Relaxed structures: P63/mmc Ti2AlC(0001) on Fm-3m HfO2(111)

4 cells of Ti2AlC(0001) on 3 of HfO2(111), with [2-1-10] along [1-21]; the film is strained by +1.1% and +1.1% in the plane and −0.5% along its normal. The learned potential PET-MAD placed the film on the substrate, for up to three pairs of terminations. DFT then relaxed up to 6 Å on each side of the interface, with the rest of the substrate held and the rest of the film rigid, and the same atoms of each slab alone.

The strained slab of P63/mmc Ti2AlC(0001) alone (8 Al, 8 C and 16 Ti atoms), relaxed in r2SCAN+rVV10:
32
Lattice="0 6.1702 0 -5.3435 -3.0851 0 0 0 25.6" pbc="T T F"
Ti -3.608 -1.965 7.154
Ti -0.936 -0.422 7.154
Ti -3.608 1.12 7.154
Ti -0.936 2.663 7.154
C -2.715 -0.42 8.258
C -0.044 1.123 8.258
C -2.715 2.665 8.258
C -0.044 4.208 8.258
Ti -4.496 -0.419 9.426
Ti -1.825 1.124 9.426
Ti -4.496 2.666 9.426
Ti -1.825 4.209 9.426
Al -3.606 -1.962 11.683
Al -0.934 -0.419 11.683
Al -3.606 1.123 11.683
Al -0.934 2.666 11.683
Ti -4.497 -0.418 13.921
Ti -1.825 1.124 13.921
Ti -4.497 2.667 13.921
Ti -1.825 4.209 13.921
C -2.714 -0.419 15.059
C -0.043 1.124 15.059
C -2.714 2.666 15.059
C -0.043 4.209 15.059
Ti -3.605 -1.961 16.213
Ti -0.933 -0.419 16.213
Ti -3.605 1.124 16.213
Ti -0.933 2.667 16.213
Al -4.487 -0.414 18.435
Al -1.816 1.128 18.435
Al -4.487 2.671 18.435
Al -1.816 4.213 18.435

The interface (8 Al, 8 C, 21 Hf, 42 O and 16 Ti atoms), relaxed in r2SCAN+rVV10:
95
Lattice="0 6.1702 0 -5.3435 -3.0851 0 0 0 46.08" pbc="T T F"
O -5.342 -1.029 6.873
O -3.56 2.056 6.873
O -1.779 5.141 6.873
Hf -3.565 -0.006 7.671
Hf -1.784 3.079 7.671
Hf -0.003 6.164 7.671
O -5.343 1.027 8.404
O -1.78 1.027 8.404
O -3.561 4.112 8.404
O -3.562 -0.002 9.805
O -1.781 3.083 9.805
O 0 6.168 9.805
Hf -3.568 -2.059 10.547
Hf -1.787 1.026 10.547
Hf -0.006 4.111 10.547
O -3.563 2.055 11.275
O 0 2.055 11.275
O -1.782 5.14 11.275
O -3.562 -2.057 12.743
O -1.781 1.028 12.743
O 0 4.114 12.743
Hf -1.781 -1.028 13.47
Hf -3.562 2.057 13.47
Hf 0 2.057 13.47
O -3.562 0 14.197
O 0 0 14.197
O -1.781 3.085 14.197
O -1.781 -1.028 15.651
O -3.562 2.057 15.651
O 0 2.057 15.651
Hf -3.562 0 16.378
Hf 0 0 16.378
Hf -1.781 3.085 16.378
O -3.562 -2.057 17.105
O -1.781 1.028 17.105
O 0 4.114 17.105
O -3.562 0 18.56
O 0 0 18.56
O -1.781 3.085 18.56
Hf -3.562 -2.057 19.287
Hf -1.781 1.028 19.287
Hf 0 4.114 19.287
O -1.781 -1.028 20.014
O -3.562 2.057 20.014
O 0 2.057 20.014
O -3.499 -2.019 21.475
O -5.341 0.954 21.476
O -1.845 1.066 21.476
Hf -5.327 -1.079 22.199
Hf -1.745 -0.989 22.199
Hf -3.614 2.069 22.198
O 0 0 22.651
O -3.559 -0.002 23.044
O -1.782 3.088 23.026
O -5.329 -1.234 24.421
O -1.606 -0.909 24.428
O -3.749 2.144 24.421
Hf -3.56 0.002 25.144
Hf -1.78 3.088 25.062
Hf -5.338 -3.081 25.353
O -3.224 4.266 26.05
O -2.091 1.257 26.058
O -0.034 3.732 26.055
Al -2.948 -1.63 27.948
Al -5.275 0.294 27.95
Al -2.457 1.337 27.953
Al -0.006 0 28.108
Ti -3.568 -0.008 30.111
Ti -3.553 3.046 30.147
Ti -0.929 4.627 30.146
Ti -0.872 1.563 30.15
C -4.444 -1.551 31.289
C -1.79 0.005 31.289
C -4.464 1.527 31.288
C -1.785 3.079 31.296
Ti -2.676 -1.544 32.425
Ti -5.343 -0.007 32.425
Ti -2.679 1.533 32.426
Ti -0.004 6.163 32.418
Al -3.566 -0.005 34.693
Al -0.894 1.537 34.693
Al -3.566 3.08 34.693
Al -0.894 4.622 34.693
Ti -2.676 1.534 36.943
Ti -0.004 3.077 36.943
Ti -2.676 4.619 36.943
Ti -0.004 6.162 36.943
C -4.457 -1.552 38.083
C -1.785 -0.009 38.083
C -4.457 1.533 38.083
C -1.785 3.076 38.083
Ti -3.566 -0.009 39.214
Ti -0.895 1.533 39.214
Ti -3.566 3.076 39.214
Ti -0.895 4.618 39.214

The strained slab of P63/mmc Ti2AlC(0001) alone (8 Al, 8 C and 16 Ti atoms), relaxed in r2SCAN+rVV10:
32
Lattice="0 6.1702 0 -5.3435 -3.0851 0 0 0 25.6" pbc="T T F"
Al -5.337 0 7.151
Al -2.666 1.542 7.151
Al -5.338 3.085 7.151
Al -2.666 4.628 7.151
Ti -3.56 -0.003 9.363
Ti -0.888 1.539 9.363
Ti -3.56 3.082 9.363
Ti -0.888 4.624 9.363
C -4.45 -1.545 10.517
C -1.778 -0.003 10.517
C -4.45 1.54 10.518
C -1.778 3.082 10.517
Ti -5.34 -0.002 11.644
Ti -2.669 1.54 11.644
Ti -5.34 3.083 11.644
Ti -2.669 4.625 11.644
Al -3.56 0 13.915
Al -0.888 1.542 13.915
Al -3.56 3.085 13.915
Al -0.888 4.627 13.915
Ti -5.342 -0.004 16.164
Ti -2.67 1.539 16.164
Ti -5.342 3.081 16.164
Ti -2.67 4.624 16.164
C -4.452 -1.547 17.305
C -1.78 -0.005 17.305
C -4.452 1.538 17.305
C -1.78 3.08 17.305
Ti -3.561 -0.005 18.436
Ti -0.889 1.538 18.436
Ti -3.561 3.08 18.436
Ti -0.889 4.623 18.436
